Relaxed surfaces of Ta4C3 (Pm-3m)

Miller indices refer to the conventional cell with roughly a = 4.4 Å. A slab's termination, or an adsorbate's site, needn't be the most stable one. Unless it was free, the lattice is the bulk crystal's, which may come from another functional.

A (100) slab (12 C and 16 Ta atoms), relaxed in r2SCAN with the first 14 atoms held:
28
Lattice="4.425 0 0 0 4.425 0 0 0 30.3874" pbc="T T F"
Ta 0 0 11.875
C 2.212 0 11.875
C 0 2.212 11.875
Ta 2.212 2.212 11.875
C 0 0 14.087
Ta 2.212 0 14.087
Ta 0 2.212 14.087
Ta 0 0 16.3
C 2.212 0 16.3
C 0 2.212 16.3
Ta 2.212 2.212 16.3
C 0 0 18.512
Ta 2.212 0 18.512
Ta 0 2.212 18.512
C 2.212 0 7.354
C 0 2.212 7.354
Ta 0 0 7.579
Ta 2.212 2.212 7.586
C 0 0 9.646
Ta 2.212 0 9.688
Ta 0 2.212 9.688
Ta 0 0 20.639
C 2.212 0 20.704
C 0 2.212 20.704
Ta 2.212 2.212 20.766
Ta 2.212 0 22.767
Ta 0 2.212 22.767
C 0 0 23.114
